Relaxed structures: Fm-3m Au(110) on P21/m HfS3(001)

3 cells of Au(110) on 2 of HfS3(001), with [1-1-2] along [100]; the film is strained by +1.2% and +0.9% in the plane and −1.3% along its normal. The learned potential PET-MAD placed the film on the substrate, for up to three pairs of terminations. DFT then relaxed up to 6 Å on each side of the interface, with the rest of the substrate held and the rest of the film rigid, and the same atoms of each slab alone.

The interface (Au24Hf12S36), relaxed in r2SCAN+rVV10:
72
Lattice="0 5.0957 0 -7.1818 0 0 0 0 50.4" pbc="T T F"
S -6.289 1.917 7.13
S -2.698 1.917 7.13
S -6.282 4.937 7.12
S -2.692 4.937 7.12
Hf -4.49 0.877 8.679
Hf -0.899 0.877 8.679
S -4.49 3.425 9.58
S -0.899 3.425 9.58
S -6.285 0.874 10.527
S -2.694 0.874 10.527
Hf -6.284 3.424 11.425
Hf -2.693 3.424 11.425
S -4.489 2.38 12.97
S -0.898 2.38 12.97
S -4.489 4.452 12.985
S -0.898 4.452 12.985
S -6.284 1.025 16.028
S -2.693 1.025 16.028
S -6.284 3.098 16.043
S -2.693 3.098 16.043
Hf -4.489 2.054 17.588
Hf -0.898 2.054 17.588
S -4.489 4.603 18.49
S -0.898 4.603 18.49
S -6.284 2.053 19.442
S -2.693 2.053 19.442
Hf -6.284 4.602 20.343
Hf -2.693 4.602 20.343
S -4.489 0.535 21.904
S -0.898 0.535 21.904
S -4.489 3.558 21.888
S -0.898 3.558 21.888
S -6.284 2.203 24.946
S -2.693 2.203 24.946
S -6.284 4.276 24.962
S -2.693 4.276 24.962
Hf -4.489 3.232 26.507
Hf -0.898 3.232 26.507
S -4.483 0.678 27.408
S -0.902 0.693 27.408
S -6.284 3.233 28.369
S -2.693 3.233 28.373
Hf -6.284 0.686 29.253
Hf -2.693 0.686 29.259
S -4.432 1.817 30.744
S -0.954 4.65 30.746
S -0.814 1.621 30.948
S -4.568 4.845 30.945
Au -0.283 1.659 33.454
Au -2.673 3.249 33.505
Au -5.064 4.835 33.457
Au -2.674 0.701 34.731
Au -5.066 2.319 34.716
Au -0.281 4.175 34.718
Au -0.278 1.574 36.239
Au -5.069 4.921 36.24
Au -2.674 3.248 36.281
Au -2.673 0.7 37.641
Au -5.071 2.388 37.641
Au -0.275 4.108 37.641
Au -0.279 1.55 39.106
Au -2.672 3.248 39.106
Au -5.066 4.947 39.106
Au -2.672 0.699 40.49
Au -5.066 2.397 40.49
Au -0.278 4.096 40.49
Au -0.276 1.545 42.078
Au -2.67 3.244 42.078
Au -5.064 4.942 42.078
Au -2.667 0.695 43.29
Au -5.061 2.393 43.29
Au -0.274 4.092 43.29

The strained slab of Fm-3m Au(110) alone (Au24), relaxed in r2SCAN+rVV10:
24
Lattice="0 5.0957 0 -7.1818 0 0 0 0 23.04" pbc="T T F"
Au -0.272 1.556 6.595
Au -2.667 3.26 6.595
Au -5.059 4.951 6.595
Au -2.667 0.71 7.824
Au -5.061 2.403 7.823
Au -0.273 4.104 7.822
Au -0.275 1.554 9.406
Au -2.671 3.25 9.406
Au -5.065 4.951 9.406
Au -2.671 0.702 10.768
Au -5.065 2.403 10.768
Au -0.278 4.101 10.767
Au -0.279 1.553 12.257
Au -2.672 3.251 12.257
Au -5.066 4.95 12.257
Au -2.672 0.702 13.642
Au -5.066 2.4 13.642
Au -0.278 4.099 13.642
Au -0.276 1.548 15.229
Au -2.67 3.247 15.229
Au -5.064 4.945 15.229
Au -2.667 0.698 16.441
Au -5.061 2.396 16.441
Au -0.274 4.095 16.441
